Relaxed crystal structures

RbKTe2 (P-62m), relaxed in r2SCAN+rVV10:
{"group": "P-62m", "cell": {"a": 9.665, "c": 6.581}, "sites": [["Rb", "3f", 0.3484, 0, 0], ["K", "3g", 0.6804, 0, 0.5], ["Te", "2e", 0, 0, 0.2137], ["Te", "4h", "1/3", "2/3", 0.2877]]}

AuGaTe2 (I-42d), relaxed in r2SCAN+rVV10:
{"group": "I-42d", "cell": {"a": 6.229, "c": 12.196}, "sites": [["Au", "4a", 0, 0, 0], ["Ga", "4b", 0, 0, 0.5], ["Te", "8d", 0.2599, 0.25, 0.125]]}

AgSbTe2 (R-3m), relaxed in r2SCAN+rVV10:
{"group": "R-3m", "cell": {"a": 4.314, "c": 20.698}, "sites": [["Ag", "3a", 0, 0, 0], ["Sb", "3b", 0, 0, 0.5], ["Te", "6c", 0, 0, 0.2542]]}

SnGeTe2 (R-3m), relaxed in r2SCAN+rVV10:
{"group": "R-3m", "cell": {"a": 4.338, "c": 21.3}, "sites": [["Ge", "3a", 0, 0, 0], ["Sn", "3b", 0, 0, 0.5], ["Te", "6c", 0, 0, 0.2557]]}

AgSbTe2 (Fd-3m), relaxed in r2SCAN+rVV10:
{"group": "Fd-3m", "origin": 2, "cell": {"a": 12.112}, "sites": [["Ag", "16c", 0, 0, 0], ["Sb", "16d", 0.5, 0.5, 0.5], ["Te", "32e", 0.2458, 0.2458, 0.2458]]}

AuGaTe2 (Ibam), relaxed in r2SCAN+rVV10:
{"group": "Ibam", "cell": {"a": 7.193, "b": 9.603, "c": 6.633}, "sites": [["Ga", "4a", 0, 0, 0.25], ["Au", "4d", 0.5, 0, 0], ["Te", "8j", 0.2017, 0.1531, 0]]}

AuGaTe2 (I-42m), relaxed in r2SCAN+rVV10:
{"group": "I-42m", "cell": {"a": 6.066, "c": 13.566}, "sites": [["Ga", "4d", 0, 0.5, 0.25], ["Au", "4e", 0, 0, 0.1027], ["Te", "8i", 0.2945, 0.2945, 0.1322]]}

AuGaTe2 (Ibam), relaxed in r2SCAN:
{"group": "Ibam", "cell": {"a": 7.188, "b": 10.103, "c": 6.72}, "sites": [["Ga", "4a", 0, 0, 0.25], ["Au", "4d", 0.5, 0, 0], ["Te", "8j", 0.201, 0.1449, 0]]}
